Relaxed crystal structures

BaCu4As3 (P4/mmm), relaxed in r2SCAN:
{"group": "P4/mmm", "cell": {"a": 4.093, "c": 8.989}, "sites": [["Ba", "1a", 0, 0, 0], ["Cu", "4i", 0, 0.5, 0.344], ["As", "1b", 0, 0, 0.5], ["As", "2h", 0.5, 0.5, 0.2033]]}
